Relaxed surfaces of KSb (P212121)

Miller indices refer to the conventional cell with roughly a = 7.0 Å, b = 6.8 Å, c = 12.4 Å. A slab's termination, or an adsorbate's site, needn't be the most stable one. Unless it was free, the lattice is the bulk crystal's, which may come from another functional.

A (101) slab (16 K and 16 Sb atoms), relaxed in r2SCAN+rVV10:
32
Lattice="6.9896 0 0 0 14.2233 0 0 0 26.8902" pbc="T T F"
K 4.709 7.91 7.87
K 3.906 3.029 8.587
K 5.905 13.218 8.702
Sb 1.181 7.948 8.771
Sb 0.473 2.104 9.115
Sb 2.368 14.144 9.211
K 2.887 10.776 10.09
Sb 6.465 9.804 10.192
Sb 2.973 6.467 10.497
K 6.521 5.496 10.843
Sb 5.824 2.1 11.43
Sb 3.976 14.124 11.59
Sb 4.671 8.326 11.889
K 2.353 3.029 12.031
K 0.55 13.365 12.262
K 1.149 8.346 12.997
K 4.644 11.241 13.893
K 4.044 6.222 14.628
K 5.848 2.335 14.859
Sb 1.176 11.26 15.002
Sb 0.482 5.463 15.3
Sb 2.33 3.264 15.46
K 3.026 14.091 16.047
Sb 6.468 13.12 16.393
Sb 2.97 9.783 16.698
K 6.382 8.81 16.8
Sb 5.863 5.442 17.679
Sb 3.968 3.259 17.775
Sb 4.675 11.639 18.12
K 2.41 6.369 18.189
K 0.411 2.334 18.303
K 1.214 11.677 19.02

A (001) slab (8 K and 8 Sb atoms), relaxed in r2SCAN+rVV10:
16
Lattice="6.9896 0 0 0 7.0519 0 0 0 26.945" pbc="T T F"
K 4.175 2.577 7.974
Sb 0.604 2.957 8.819
K 2.243 5.977 9.45
Sb 5.812 5.023 9.77
Sb 2.359 2.087 10.896
K 5.891 1.092 11.413
Sb 4.064 4.174 11.894
K 0.533 4.322 12.879
K 2.961 0.796 14.066
Sb 6.42 0.648 15.051
K 4.594 4.618 15.532
Sb 1.135 5.613 16.048
Sb 4.673 1.497 17.175
K 1.252 2.451 17.495
Sb 2.891 6.483 18.126
K 6.31 6.103 18.971

A (100) slab (16 K and 16 Sb atoms), relaxed in r2SCAN+rVV10 with the first 16 atoms held:
32
Lattice="6.9896 0 0 0 12.352 0 0 0 31.0105" pbc="T T F"
Sb 1.096 9.71 12.289
K 2.406 4.071 12.653
K 6.441 6.66 13.086
Sb 2.954 7.697 13.148
Sb 6.449 10.831 14.337
K 2.946 11.868 14.398
K 5.901 2.105 14.832
Sb 4.591 8.818 15.195
Sb 2.399 2.642 15.815
K 1.089 8.281 16.179
K 4.044 5.692 16.612
Sb 0.541 4.655 16.674
K 0.549 0.484 17.924
Sb 4.035 1.521 17.863
K 4.584 10.247 18.358
Sb 5.894 3.534 18.721
K 5.773 2.349 7.866
Sb 2.323 2.625 8.727
Sb 0.528 4.663 9.718
K 3.921 5.727 9.683
Sb 4.027 1.509 10.785
K 0.619 0.623 11.106
K 4.561 10.28 11.362
Sb 5.821 3.551 11.721
Sb 1.169 9.727 19.29
K 2.429 4.104 19.649
K 6.37 6.799 19.904
Sb 2.963 7.685 20.226
Sb 6.462 10.839 21.292
K 3.069 11.903 21.327
Sb 4.666 8.801 22.283
K 1.216 8.525 23.144

A (101) slab (24 K and 24 Sb atoms), relaxed in r2SCAN+rVV10 with the first 18 atoms held:
48
Lattice="6.9896 0 0 0 14.2233 0 0 0 33.0144" pbc="T T F"
K 1.089 8.4 12.986
K 4.584 11.187 13.904
K 4.044 6.366 14.646
K 5.901 2.369 14.879
Sb 1.096 11.208 15.024
Sb 0.541 5.496 15.214
Sb 2.399 3.322 15.466
K 2.946 14.129 15.786
Sb 6.449 13.198 16.246
Sb 2.954 9.886 16.768
K 6.441 8.954 17.229
Sb 5.894 5.537 17.548
Sb 4.035 3.363 17.801
Sb 4.591 11.875 17.99
K 2.406 6.491 18.136
K 0.549 2.493 18.368
K 1.089 11.896 19.11
K 4.584 0.46 20.028
K 4.638 7.926 7.844
K 3.826 3.047 8.606
Sb 1.108 7.969 8.745
K 5.811 13.253 8.72
Sb 0.386 2.125 9.149
Sb 2.281 14.168 9.245
K 2.815 10.798 10.067
Sb 6.395 9.832 10.16
Sb 2.896 6.486 10.47
K 6.457 5.511 10.846
Sb 5.74 2.112 11.465
Sb 3.879 14.139 11.631
Sb 4.601 8.345 11.843
K 2.285 3.075 12.049
K 0.433 13.332 12.262
K 3.928 9.751 20.752
K 5.78 5.785 20.966
Sb 1.107 0.515 21.171
Sb 0.384 8.945 21.383
Sb 2.245 6.747 21.55
K 2.962 3.349 22.169
Sb 6.391 2.374 22.544
K 6.31 12.285 22.948
Sb 2.9 13.251 22.855
Sb 5.775 8.915 23.769
Sb 3.88 6.735 23.865
Sb 4.602 0.891 24.269
K 2.317 9.83 24.294
K 0.331 5.813 24.409
K 1.143 0.934 25.17
